Relaxed structures: amorphous Si63Mg24B13 oxide

A learned potential made each cell by melting and quenching, and DFT then relaxed it at 0 K.

A cell of the glass, with its volume free (B4Mg9O61Si23), relaxed in r2SCAN+rVV10:
97
Lattice="11.101 0 0 0 11.101 0 0 0 11.101" pbc="T T T"
Si 10.945 3.034 0.013
Si 4.4 7.195 0.042
O 2.843 7.5 0.294
O 1.107 9.483 0.305
O 7.577 9.638 0.386
O 10.141 4.291 0.649
B 5.727 4.797 0.565
O 5.155 8.53 0.628
O 4.797 5.81 0.745
O 0.246 1.739 0.862
Si 1.813 8.356 1.176
Si 6.566 8.875 1.349
O 5.695 3.835 1.556
O 2.603 0.671 1.653
O 0.6 7.428 1.755
O 7.994 3.075 1.87
O 7.193 7.465 1.897
B 6.745 3.387 2.302
B 3.635 0.618 2.361
Mg 9.542 4.386 2.538
O 2.663 8.905 2.495
Mg 0.808 1.408 2.641
O 6.16 9.727 2.643
O 4.618 0.603 3.155
O 0.234 5.34 3.207
Si 0.158 6.987 3.24
O 1.533 3.016 3.274
O 2.933 5.374 3.291
Mg 8.489 1.802 3.395
Si 6.955 6.887 3.39
O 10.179 0.929 3.467
O 7.857 5.52 3.527
O 5.406 6.45 3.561
O 9.77 7.387 3.64
O 0.783 10.242 3.596
O 6.511 3.341 3.699
Si 1.599 4.501 3.738
Si 5.973 10.827 3.787
Si 1.906 9.1 3.919
O 7.174 0.659 4.031
O 9.066 3.486 4.346
Si 4.113 5.825 4.295
O 1.162 7.708 4.303
Si 10.564 10.814 4.427
Si 7.646 4.189 4.52
O 7.441 7.924 4.525
O 9.43 9.722 4.68
Si 9.03 8.153 4.928
O 2.824 9.631 5.11
O 5.38 10.125 5.12
O 4.54 4.578 5.269
O 1.546 4.784 5.324
O 3.641 6.972 5.357
O 0.146 0.234 5.792
O 7.063 4.548 5.996
Si 4.101 9.931 6.045
O 9.375 7.613 6.345
O 0.283 2.82 6.515
Si 5.543 4.692 6.526
Si 1.206 4.112 6.727
Si 3.937 7.121 6.939
O 3.813 0.108 6.962
Si 0.177 1.284 7
O 5.301 6.193 7.217
O 4.308 8.709 7.151
O 2.621 3.648 7.369
O 0.516 5.246 7.654
O 9.88 1.138 7.784
O 5.207 3.71 7.766
O 2.641 6.782 7.804
O 1.494 0.949 7.888
Mg 9.362 7.368 8.228
Si 2.995 0.523 8.309
Si 3.767 3.357 8.459
Si 1.219 6.432 8.545
O 0.241 7.66 8.771
O 3.768 1.822 8.901
O 8.351 5.944 9.018
O 6.447 9.69 9.08
Mg 6.459 6.186 9.164
Mg 4.641 9.265 9.204
Si 9.721 0.996 9.394
O 9.045 8.977 9.398
O 3.04 10.505 9.458
O 4.819 7.269 9.587
O 3.417 4.275 9.749
O 8.287 0.394 9.79
O 10.941 0.076 9.885
Mg 10.919 9.216 9.9
Si 7.803 9.914 9.855
O 9.835 2.57 9.954
O 1.539 5.709 9.967
B 2.077 4.471 10.085
Mg 8.584 4.529 10.318
O 1.298 3.404 10.411
O 6.61 4.82 10.65
Mg 1.436 0.26 11.013

A cell of the glass, with its volume free (B6Mg9O64Si23), relaxed in r2SCAN+rVV10:
102
Lattice="11.3469 0 0 0 11.3469 0 0 0 11.3469" pbc="T T T"
B 7.924 4.299 0.024
O 8.677 3.152 0.143
O 1.672 4.253 0.065
Si 0.852 5.661 0.143
O 4.24 10.725 0.057
O 9.476 9.574 0.418
O 8.429 5.398 0.74
O 1.638 1.594 0.767
Si 8.03 10.314 0.754
Si 5.759 8.154 1.079
O 2.023 9.116 1.124
O 7.049 9.08 1.144
Mg 10.13 4.385 1.208
O 6.237 6.666 1.522
O 0.191 5.752 1.604
Mg 3.423 10.336 1.713
O 8.008 0.047 1.883
Si 7.539 5.905 2.065
O 4.638 8.613 2.197
Si 1.733 1.517 2.379
O 5.346 2.664 2.398
B 4.378 1.703 2.636
O 7.166 4.449 2.588
O 4.688 0.398 2.722
O 3.105 2.246 2.778
O 1.901 11.283 2.778
O 10.006 3.999 3.016
O 0.424 2.051 3.082
O 8.465 6.707 3.083
Mg 6.661 0.046 3.24
Si 6.413 3.31 3.388
Mg 0.008 5.69 3.628
Si 4.734 8.807 3.838
O 7.37 2.095 3.868
Si 10.841 3.04 3.985
O 3.235 9.533 4.102
O 6.045 9.676 4.074
Si 2.066 10.661 4.285
O 9.794 8.478 4.424
O 0.966 7.366 4.493
Si 8.914 7.066 4.642
O 5.761 4.083 4.658
O 4.558 7.485 4.745
O 0.688 9.974 4.734
O 0.448 4.056 4.805
O 9.877 2.057 4.872
Si 8.366 1.503 5.048
Si 11.314 8.543 5.01
O 8.066 11.296 4.954
O 9.962 5.976 5.184
O 2.468 0.488 5.292
O 4.475 2.233 5.327
B 4.773 3.561 5.433
O 7.632 7.477 5.509
Mg 2.714 7.748 5.527
Mg 7.454 9.546 5.465
Si 3.571 1.213 6.233
O 4.138 4.408 6.282
Mg 5.809 7.335 6.287
O 7.82 2.214 6.424
Mg 11.238 4.907 6.458
O 11.131 8.421 6.65
O 4.611 0.119 6.788
O 6.091 9.211 6.797
O 3.447 9.055 6.927
O 1.638 7.03 7.204
B 0.34 7.371 7.317
Si 4.759 9.932 7.321
O 2.829 2.042 7.369
B 7.9 1.866 7.725
O 0.918 3.969 7.723
O 4.492 6.581 7.691
Si 4.495 4.974 7.761
O 6.091 4.651 8.026
O 10.823 6.46 7.972
O 8.081 0.572 8.126
Si 2.167 3.209 8.291
Mg 3.056 7.733 8.328
O 7.845 2.833 8.69
O 3.423 4.241 8.728
Si 7.357 4.34 8.946
O 8.687 5.295 8.85
O 4.929 9.972 8.931
O 9.672 10.171 9.216
Si 9.938 6.234 9.325
Si 8.668 0.052 9.542
O 1.723 2.348 9.621
O 9.394 7.636 9.896
O 2.847 8.878 9.917
O 9.573 1.247 10.217
Si 10.056 9.064 10.347
O 0.299 8.864 10.363
Si 4.33 9.58 10.356
O 6.9 4.437 10.513
O 10.855 5.505 10.476
O 7.575 10.917 10.619
B 9.687 2.345 10.945
O 1.787 6.849 10.977
O 5.092 8.223 10.961
Si 1.216 2.736 11.067
Si 1.711 8.497 11.085
O 10.912 2.866 11.307

A cell of the glass, with its volume free (B4Mg9O63Si24), relaxed in r2SCAN+rVV10:
100
Lattice="10.8896 0 0 0 10.8896 0 0 0 10.8896" pbc="T T T"
O 10.786 8.357 0.226
O 1.914 6.503 0.414
O 5.684 5.179 0.541
Si 10.864 0.535 0.561
O 1.235 3.868 0.592
O 10.345 2.027 0.701
O 1.585 0.458 0.786
B 4.574 4.452 0.759
Si 7.098 5.701 1.073
Si 2.571 10.095 1.138
O 4.056 10.661 1.406
O 4.251 3.753 1.85
O 7.884 4.502 1.775
Mg 7.97 10.438 1.807
O 10.141 10.551 1.763
O 6.868 6.876 2.136
Mg 0.614 2.933 2.223
O 6.454 0.918 2.256
O 6.235 9.375 2.291
O 2.003 9.299 2.417
Si 5.276 10.745 2.461
O 10.103 4.598 2.607
B 8.75 4.014 2.711
O 0.408 7.136 2.855
Si 6.081 7.927 3.026
O 4.506 7.677 3.138
Si 3.568 3.926 3.332
O 2.207 3.04 3.418
O 3.057 5.505 3.376
Si 10.246 10.842 3.438
Si 10.474 5.916 3.521
Si 1.166 8.443 3.49
O 0.24 1.28 3.643
O 8.492 3.089 3.595
O 8.659 0.025 3.706
Mg 7.395 1.565 3.913
O 9.1 6.589 4.048
O 4.621 10.713 3.954
Si 3.53 6.837 4.138
O 0.078 9.501 4.094
O 4.661 3.579 4.403
O 6.85 7.972 4.45
O 2.27 7.814 4.514
O 0.44 5.262 4.73
Mg 1.55 1.996 4.909
Si 8.002 7.072 5.125
O 4.466 6.455 5.394
Si 4.851 0.393 5.456
O 6.071 1.441 5.461
O 7.363 5.691 5.733
O 3.371 1.113 5.914
Mg 5.543 3.279 6.017
Si 0.098 4.7 6.194
O 9.458 4.224 6.324
O 8.717 7.941 6.287
O 1.047 3.393 6.456
O 4.999 10.096 6.542
O 0.941 1.045 6.815
Si 8.092 4.852 6.914
Si 4.304 5.904 6.905
O 4.315 4.32 7.128
O 0.33 5.919 7.208
Si 2.492 0.854 7.31
O 7.156 3.581 7.337
O 2.883 6.529 7.323
B 0.961 2.454 7.604
Si 8.457 8.69 7.694
O 8.579 10.288 7.699
O 5.598 6.462 7.753
O 8.374 5.86 8.134
Si 4.514 9.983 8.133
O 2.922 10.421 8.067
O 2.408 2.244 8.184
Si 1.557 6.273 8.171
B 5.73 7.741 8.185
Mg 9.683 0.902 8.315
O 6.93 8.416 8.254
O 10.826 2.511 8.514
O 4.584 8.408 8.507
Mg 3.865 3.518 8.86
O 9.468 8.271 8.912
O 7.95 1.547 8.999
Si 7.127 2.927 8.96
O 1.276 7.604 9.011
O 5.342 -0.001 9.1
O 1.857 4.958 9.103
O 5.608 2.93 9.344
Mg 7.195 10.657 9.254
Si 8.748 5.468 9.674
O 8.156 3.922 9.785
O 10.271 5.355 10.025
O 10.437 10.682 10.01
Mg 10.551 3.45 10.244
Si 9.657 9.167 10.254
O 3.643 4.539 10.611
Si 1.37 7.86 10.596
Si 2.054 4.988 10.744
O 7.88 6.371 10.712
O 2.478 9.03 10.817
O 8.234 9.695 10.836

A cell of the glass, with its volume free (B6Mg8O63Si23), relaxed in r2SCAN+rVV10:
100
Lattice="11.0118 0 0 0 11.0118 0 0 0 11.0118" pbc="T T T"
O 3.227 0.499 0.141
O 9.699 3.858 0.338
O 7.15 1.504 0.51
O 5.68 4.727 0.496
O 9.795 6.205 0.533
B 6.761 0.242 0.82
O 5.449 10.839 0.771
B 9.195 5.049 0.86
Si 10.144 7.747 0.896
Si 6.74 5.884 0.968
Mg 9.087 1.235 1.113
Mg 3.755 4.616 1.217
O 7.766 10.393 1.226
O 4.143 2.615 1.283
Mg 6.08 2.884 1.39
Si 3.092 1.403 1.511
O 7.999 5.023 1.523
O 8.905 8.378 1.701
O 1.64 2.168 1.759
O 0.429 7.492 1.837
O 0.858 4.793 1.879
O 6.188 7.058 1.94
B 8.184 9.443 2.164
O 3.931 6.199 2.621
O 3.25 0.312 2.709
Si 1.35 3.46 2.691
Si 0.4 6.161 2.76
O 4.379 8.878 2.893
O 8.687 1.699 3.039
Si 5.019 7.406 2.993
O 6.453 3.277 3.153
O 2.844 4.031 3.182
O 10.025 5.754 3.381
O 7.984 9.626 3.476
Si 3.461 10.027 3.652
Si 3 5.523 3.825
O 1.643 6.352 3.788
Si 7.786 2.839 3.91
O 0.46 3.201 3.991
B 8.918 5.507 4.246
O 2.116 9.352 4.196
O 8.609 4.164 4.37
Mg 8.25 0.269 4.479
O 5.499 7.084 4.509
O 10.695 8.411 4.529
O 8.322 6.522 4.845
Mg 8.831 8.358 4.834
O 4.259 10.558 4.949
O 7.449 1.898 5.226
O 3.856 5.513 5.176
B 5.156 5.981 5.249
Si 1.006 8.787 5.268
Si 0.857 3.384 5.579
O 2.116 2.506 5.891
O 1.169 4.957 5.885
O 6.005 5.308 6.032
O 8.481 9.971 6.082
O 1.737 7.588 6.168
O 10.514 3.069 6.444
O 0.701 9.947 6.396
Si 4.234 10.867 6.514
O 4.945 1.256 6.842
Si 1.093 6.266 6.834
Mg 6.776 1.864 7.032
O 10.518 6.622 7.017
O 4.961 9.591 7.22
O 2.814 0.102 7.316
Mg 3.357 2.327 7.259
O 8.307 4.984 7.287
O 8.877 1.196 7.358
Si 6.709 4.888 7.389
Si 8.559 10.593 7.55
Si 10.225 2.057 7.65
Si 1.266 10.732 7.671
O 0.503 1.135 7.831
Si 9.326 6.076 7.918
O 6.246 3.502 8.049
O 7.043 10.837 8.192
O 1.797 5.897 8.255
O 8.36 7.318 8.372
O 3.367 3.724 8.55
O 6.098 5.971 8.536
Si 5.749 9.926 8.583
O 9.508 9.98 8.668
O 9.884 2.773 9.046
O 1.03 10.04 9.117
O 9.991 5.361 9.187
Si 6.993 7.184 9.215
Si 2.337 4.752 9.289
O 6.201 8.562 9.288
Mg 4.981 4.463 9.511
O 4.753 10.762 9.528
O 1.057 3.962 9.936
Si 10.465 4.002 9.894
Si 10.588 10.066 9.925
O 3.304 5.291 10.465
O 10.511 8.581 10.604
O 7.277 6.693 10.698
B 4.465 0.022 10.832
O 10.268 0.234 10.937

A cell of the glass, with its volume free (B4Mg9O61Si23), relaxed in r2SCAN+rVV10:
97
Lattice="11.0493 0 0 0 11.0493 0 0 0 11.0493" pbc="T T T"
O 3.54 7.262 0.077
Si 4.246 5.85 0.35
Si 7.119 6.612 0.488
O 2.895 2.404 0.647
Si 1.469 9.9 0.64
Si 8.07 2.083 0.717
O 9.036 0.803 0.945
O 0.413 1.792 0.936
O 5.695 6.034 1.033
O 6.591 1.555 1.133
O 11.042 10.244 1.186
O 3.206 5.048 1.298
Si 10.504 0.649 1.568
Si 3.319 3.504 1.734
O 7.974 7.245 1.686
O 8.645 3.197 1.779
O 2.529 9.823 1.839
O 4.868 3.264 2.029
Si 5.795 2.02 2.473
B 8.15 3.42 3.026
B 2.663 9.105 3.017
O 2.398 3.427 3.075
O 10.556 0.716 3.228
Si 7.747 7.711 3.242
O 6.095 7.826 3.29
O 6.97 2.793 3.374
O 5.086 1.11 3.551
O 1.814 8.275 3.567
O 8.505 9.051 3.589
O 3.916 9.394 3.653
O 8.813 4.155 3.934
B 2.37 4.531 3.991
O 1.306 5.347 4.096
O 8.055 6.485 4.271
Si 5.07 8.45 4.33
Mg 9.177 10.587 4.41
O 2.098 0.619 4.522
Si 0.552 1.075 4.52
Mg 10.729 4.275 4.496
O 0.617 2.643 4.822
O 3.395 4.474 4.895
Mg 2.159 6.969 4.897
Mg 4.014 11.016 4.877
O 7.606 0.645 5.05
Mg 2.736 2.491 5.066
O 5.851 9.653 5.116
Mg 6.342 2.27 5.189
O 4.339 7.293 5.214
Si 8.062 5.232 5.323
O 6.667 4.35 5.489
O 10.619 0.303 5.628
Mg 4.972 5.392 5.656
Si 6.99 10.483 5.909
O 4.473 1.771 5.972
O 9.618 4.758 6.026
O 8.25 9.58 6.447
O 7.976 6.18 6.821
O 2.074 6.825 6.815
O 3.868 9.895 6.87
O 6.263 0.086 7.2
O 2.369 2.304 7.163
Si 10.691 0.519 7.302
Mg 3.969 7.698 7.284
Si 9.362 5.614 7.43
Si 3.952 1.942 7.515
O 4.706 5.783 7.541
O 10.808 2.133 7.558
O 1.071 4.463 7.749
O 10.628 6.588 7.693
O 5.757 8.546 7.823
B 8.581 9.924 7.775
Si 1.134 6.1 7.892
O 0.85 10.773 7.858
O 9.308 0.008 7.954
Si 1.097 2.891 8.045
Si 5.075 10.285 7.983
O 4.605 3.212 8.192
Mg 2.509 10.299 8.395
O 4.044 0.639 8.472
Si 5.09 4.691 8.636
O 9.232 4.643 8.729
O 8.133 9.21 8.833
O 6.665 4.483 8.881
O 3.081 8.531 8.899
Si 6.603 8.783 9.217
O 1.64 6.384 9.411
O 1.398 2.508 9.588
O 5.671 10.096 9.565
Si 8.006 4.318 9.732
O 4.374 4.995 10.047
Si 2.403 7.666 10.048
O 8.146 2.8 10.324
O 6.724 7.642 10.337
O 1.945 0.099 10.682
O 1.312 8.572 10.823
Si 1.664 1.702 10.948
O 7.996 5.391 10.938

A cell of the glass, with its volume free (B4Mg9O61Si23), relaxed in r2SCAN+rVV10:
97
Lattice="10.603 0 0 0 10.603 0 0 0 10.603" pbc="T T T"
B 1.152 7.879 0.163
O 0.277 8.896 0.468
Si 9.308 9.169 0.514
O 6.361 10.294 0.459
O 8.122 2.137 0.641
O 3.396 4.328 0.56
O 2.2 1.354 0.713
O 0.482 4.87 0.762
O 3.944 9.103 1.203
O 1.503 7.153 1.394
O 6.113 7.853 1.485
Si 5.61 9.389 1.478
Si 0.695 5.855 2.029
O 7.097 5.473 2.123
O 8.809 9.052 2.058
Si 2.569 1.564 2.293
Si 8.152 2.068 2.254
Mg 3.343 4.472 2.439
O 4.21 1.534 2.491
O 9.744 6.051 2.534
Si 6.025 6.647 2.546
O 8.832 3.492 2.604
Mg 3.03 7.523 2.63
O 4.494 6.151 2.693
O 1.965 0.168 2.847
Si 8.494 5.05 2.808
O 9.057 0.903 2.908
O 6.706 1.959 2.991
O 2.189 2.93 3.046
O 5.631 10.029 2.999
O 1.744 5.48 3.176
Si 5.43 0.997 3.381
Si 9.102 9.947 3.363
O 6.609 7.26 3.921
O 10.509 9.596 4.047
O 2.182 8.428 4.12
Si 1.517 9.917 4.118
O 8.314 5.01 4.44
O 7.961 9.593 4.467
Mg 1.458 4.169 4.77
O 5.208 1.14 5.007
Si 7.321 8.203 5
O 10.213 2.795 5.122
O 1.829 0.154 5.42
Mg 8.408 3.175 5.411
O 0.157 5.906 5.398
Si 9.19 5.854 5.57
O 8.555 7.331 5.607
Mg 1.244 7.552 5.641
O 3.337 4.719 5.697
B 0.421 2.22 6.034
O 7.555 1.586 6.139
O 6.193 8.562 6.082
O 1.6 2.819 6.268
Si 5.984 1.438 6.408
B 3.534 5.878 6.379
O 8.743 4.738 6.738
O 4.849 6.358 6.677
O 0.06 1.057 6.789
O 2.499 6.65 6.817
O 5.414 2.877 7.015
Mg 3.303 3.122 6.964
Si 1.454 0.044 7.095
O 1.129 9.028 7.093
Si 5.348 7.789 7.227
Mg 8.823 0.5 7.275
O 3.106 0.618 7.319
O 4.056 8.756 7.558
O 5.647 0.371 7.655
O 8.28 9.423 7.898
Si 4.183 10.31 8.057
O 8.497 6.762 8.184
Si 8.411 5.18 8.284
Mg 2.017 7.79 8.287
Si 5.654 3.599 8.556
O 4.22 4.425 8.556
O 6.957 4.565 8.591
O 6.232 7.816 8.591
Si 7.854 8.158 8.722
O 8.338 1.648 8.786
O 1.275 0.294 8.852
O 2.61 2.559 9.125
O 1.759 4.868 9.052
O 9.641 4.745 9.234
Mg 6.639 0.987 9.749
O 5.584 2.518 9.671
Si 3.046 4.056 9.674
O 0.614 6.976 9.699
O 4.01 10.166 9.669
Si 1.542 1.531 9.846
Si 0.429 5.345 9.817
Si 9.21 1.59 10.124
O 0.078 2.251 10.11
O 2.427 8.422 10.114
O 8.353 8.19 10.27
B 3.432 9.259 10.53
O 9.269 0.06 10.574
